Relaxed structures: Fm-3m Cu(111) on P4/mmm NbRu(110)

8 cells of Cu(111) on 3 of NbRu(110), with [1-21] along [1-10]; the film is strained by +1.0% and −1.7% in the plane and +0.3% along its normal. The learned potential PET-MAD placed the film on the substrate, for up to three pairs of terminations. DFT then relaxed up to 6 Å on each side of the interface, with the rest of the substrate held and the rest of the film rigid, and the same atoms of each slab alone.

The interface (Cu48Nb18Ru18), relaxed in r2SCAN+rVV10:
84
Lattice="0 4.2973 0 -10.1961 0 0 0 0 38.4" pbc="T T F"
Nb -6.885 2.149 7.562
Nb -3.486 2.149 7.562
Nb -0.088 2.149 7.562
Ru -8.402 4.287 7.745
Ru -5.004 4.287 7.745
Ru -1.605 4.287 7.745
Nb -10.175 4.295 9.723
Nb -6.776 4.295 9.723
Nb -3.377 4.295 9.723
Ru -8.524 2.143 9.785
Ru -5.126 2.143 9.785
Ru -1.727 2.143 9.785
Nb -6.807 2.148 11.934
Nb -3.408 2.148 11.934
Nb -0.009 2.148 11.934
Ru -8.484 4.295 11.941
Ru -5.085 4.295 11.941
Ru -1.687 4.295 11.941
Nb -3.347 0.004 14.051
Nb -0.053 0.004 14.056
Ru -8.743 2.147 14.089
Ru -4.856 2.147 14.098
Ru -1.705 2.156 14.126
Nb -6.799 4.28 14.282
Nb -6.8 2.108 16.099
Ru -8.79 4.282 16.23
Ru -4.809 4.283 16.228
Ru -1.704 0.029 16.275
Nb -3.355 2.162 16.336
Nb -0.045 2.161 16.336
Nb -6.8 4.224 18.083
Ru -8.56 2.093 18.332
Ru -5.037 2.094 18.33
Ru -1.703 2.234 18.374
Nb -10.17 0.032 18.576
Nb -3.427 0.034 18.578
Cu -6.801 1.3 20.433
Cu -8.104 3.427 20.529
Cu -5.499 3.426 20.528
Cu -1.703 1.002 20.646
Cu -9.311 1.21 20.722
Cu -4.293 1.208 20.722
Cu -2.934 3.17 20.773
Cu -0.473 3.171 20.773
Cu -6.802 2.631 22.613
Cu -8.04 0.476 22.688
Cu -5.564 0.476 22.687
Cu -2.998 0.46 22.729
Cu -0.41 0.461 22.729
Cu -9.312 2.635 22.752
Cu -4.292 2.634 22.752
Cu -1.704 2.575 22.811
Cu -8.059 1.931 24.766
Cu -5.546 1.931 24.766
Cu -2.997 1.94 24.802
Cu -0.411 1.939 24.802
Cu -9.335 4.092 24.789
Cu -6.802 4.07 24.769
Cu -4.269 4.092 24.789
Cu -1.704 4.1 24.789
Cu -9.352 1.25 26.846
Cu -6.803 1.25 26.846
Cu -4.254 1.25 26.846
Cu -1.705 1.25 26.846
Cu -8.077 3.399 26.846
Cu -5.528 3.399 26.846
Cu -2.979 3.399 26.846
Cu -0.43 3.399 26.846
Cu -8.082 0.545 28.882
Cu -5.532 0.545 28.882
Cu -2.983 0.545 28.882
Cu -0.434 0.545 28.882
Cu -9.356 2.694 28.882
Cu -6.807 2.694 28.882
Cu -4.258 2.694 28.882
Cu -1.709 2.694 28.882
Cu -8.081 1.997 30.914
Cu -5.532 1.997 30.914
Cu -2.983 1.997 30.914
Cu -0.434 1.997 30.914
Cu -9.355 4.146 30.914
Cu -6.806 4.146 30.914
Cu -4.257 4.146 30.914
Cu -1.708 4.146 30.914

The strained slab of Fm-3m Cu(111) alone (Cu48), relaxed in r2SCAN+rVV10:
48
Lattice="0 4.2973 0 -10.1961 0 0 0 0 24" pbc="T T F"
Cu -9.349 1.127 6.88
Cu -6.8 1.127 6.88
Cu -4.251 1.127 6.88
Cu -1.702 1.127 6.88
Cu -8.075 3.276 6.88
Cu -5.526 3.276 6.88
Cu -2.977 3.276 6.88
Cu -0.428 3.276 6.88
Cu -8.075 0.455 8.916
Cu -5.526 0.455 8.916
Cu -2.977 0.456 8.916
Cu -0.428 0.456 8.916
Cu -9.35 2.604 8.916
Cu -6.801 2.604 8.916
Cu -4.252 2.604 8.916
Cu -1.703 2.604 8.916
Cu -8.075 1.948 10.966
Cu -5.526 1.948 10.966
Cu -2.977 1.948 10.966
Cu -0.428 1.948 10.966
Cu -9.35 4.097 10.966
Cu -6.801 4.097 10.966
Cu -4.252 4.097 10.966
Cu -1.703 4.097 10.966
Cu -9.35 1.25 13.02
Cu -6.801 1.25 13.02
Cu -4.252 1.25 13.02
Cu -1.703 1.25 13.02
Cu -8.075 3.398 13.02
Cu -5.527 3.398 13.02
Cu -2.977 3.398 13.02
Cu -0.428 3.398 13.02
Cu -8.08 0.544 15.056
Cu -5.531 0.544 15.056
Cu -2.982 0.544 15.056
Cu -0.433 0.544 15.056
Cu -9.354 2.693 15.056
Cu -6.805 2.693 15.056
Cu -4.256 2.693 15.056
Cu -1.707 2.693 15.056
Cu -8.079 1.997 17.088
Cu -5.53 1.997 17.088
Cu -2.981 1.997 17.088
Cu -0.432 1.997 17.088
Cu -9.353 4.145 17.088
Cu -6.804 4.145 17.088
Cu -4.255 4.145 17.088
Cu -1.706 4.145 17.088
